Relaxed structures: In0.5625Al0.375Ga0.0625As/GaAs0.0625Sb0.9375 on InP(110)

Each layer is strained to the substrate's lattice, and an alloy is one quasirandom cell.

A superlattice of the two layers (Al12As34Ga34In18Sb30), relaxed in r2SCAN:
128
Lattice="8.3226 0 0 0 11.77 0 0 0 34.2506" pbc="T T T"
As 1.987 4.395 0.986
As 6.34 4.418 1.008
As 6.236 10.134 0.978
Al 0.017 5.82 1.121
In 4.15 5.867 1.083
As 2.083 10.048 1.142
In 0.022 11.645 1.081
In 4.135 11.652 1.065
As 4.161 1.42 3.157
In 2.05 2.92 3.16
In 6.283 2.918 3.164
As 0.109 7.156 3.199
Al 2.048 8.677 3.203
In 6.279 8.68 3.157
As 0.012 1.307 3.277
As 4.058 7.275 3.301
As 6.24 4.556 5.224
As 1.961 10.098 5.247
As 6.344 10.309 5.216
As 2.078 4.412 5.328
Al 0.043 5.819 5.282
Al 4.114 5.828 5.281
Al 0.052 11.665 5.27
In 4.095 11.662 5.262
As 0.108 1.381 7.237
As 4.065 7.294 7.236
As 4.052 1.496 7.33
Ga 2.046 2.905 7.284
In 6.274 2.907 7.271
As 0.1 7.188 7.331
Al 2.048 8.69 7.293
In 6.277 8.699 7.266
As 1.967 4.306 9.308
As 6.349 4.438 9.395
Al 0.044 5.815 9.386
In 4.113 5.823 9.418
As 2.076 9.988 9.399
As 6.238 10.188 9.392
In 0.055 11.667 9.427
In 4.097 11.665 9.405
As 4.158 1.419 11.515
In 2.049 2.921 11.528
In 6.286 2.922 11.525
As 0.119 7.146 11.481
Al 2.05 8.673 11.492
In 6.284 8.678 11.52
As 4.056 7.265 11.634
As 0.017 1.3 11.654
As 1.972 10.097 13.519
As 6.24 4.567 13.573
Al 0.043 5.826 13.583
Al 4.117 5.842 13.643
As 6.342 10.293 13.581
Al 0.051 11.644 13.65
In 4.104 11.645 13.612
As 2.081 4.425 13.679
As 0.105 1.378 15.627
Ga 2.057 2.879 15.602
In 6.271 2.884 15.581
As 0.093 7.253 15.594
As 4.067 7.282 15.644
Al 2.058 8.712 15.558
As 4.063 1.472 15.684
In 6.262 8.735 15.66
Ga 4.11 0.133 17.725
Ga 4.121 5.947 17.715
Ga 0.038 5.99 17.692
Sb 2.061 10.31 17.718
Ga 0.047 0.197 17.808
Sb 2.052 4.367 17.777
Sb 6.266 4.478 17.845
Sb 6.254 10.449 17.848
As 0.01 1.528 19.929
Sb 4.153 1.525 19.948
Sb 0.007 7.423 19.905
Sb 4.154 7.404 19.908
Ga 1.985 2.971 19.995
Ga 6.339 2.965 19.987
Ga 6.236 8.947 19.98
Ga 2.087 8.952 19.955
Ga 8.32 0.179 22.024
Ga 4.166 0.109 22.146
Ga 4.166 5.971 22.101
Ga 8.315 6.008 22.117
Sb 2.064 10.384 22.141
Sb 6.26 4.44 22.159
Sb 2.059 4.461 22.15
Sb 6.26 10.372 22.165
Sb -0.001 1.515 24.322
Sb 4.16 1.539 24.341
Sb 4.161 7.416 24.318
Sb 8.32 7.41 24.335
Ga 2.067 3.058 24.357
Ga 6.253 3.056 24.375
Ga 2.063 8.96 24.358
Ga 6.257 8.958 24.373
Ga 4.158 0.107 26.531
Ga 0.002 6.006 26.547
Ga 4.159 5.974 26.528
Ga 0.003 0.182 26.612
Sb 2.062 4.45 26.569
Sb 6.26 4.453 26.582
Sb 2.063 10.373 26.582
Sb 6.259 10.383 26.575
As 0.003 1.54 28.691
Sb 4.16 1.523 28.725
Ga 1.989 2.969 28.744
Sb -0.001 7.429 28.749
Sb 4.161 7.413 28.709
Ga 6.335 2.966 28.756
Ga 6.236 8.949 28.763
Ga 2.086 8.951 28.791
Ga 0.004 0.203 30.768
Ga 4.16 0.13 30.932
Sb 2.054 4.438 30.926
Sb 6.269 4.428 30.946
Ga 4.163 5.937 30.858
Ga 8.321 5.999 30.938
Sb 6.268 10.4 30.939
Sb 2.056 10.392 30.992
Sb 4.164 7.423 33.019
Sb 0.007 1.513 33.059
Sb 4.158 1.576 33.114
Ga 6.275 8.926 33.123
Ga 2.054 3.086 33.177
Ga 6.274 3.083 33.21
Sb 0 7.344 33.183
Ga 2.053 8.921 33.207
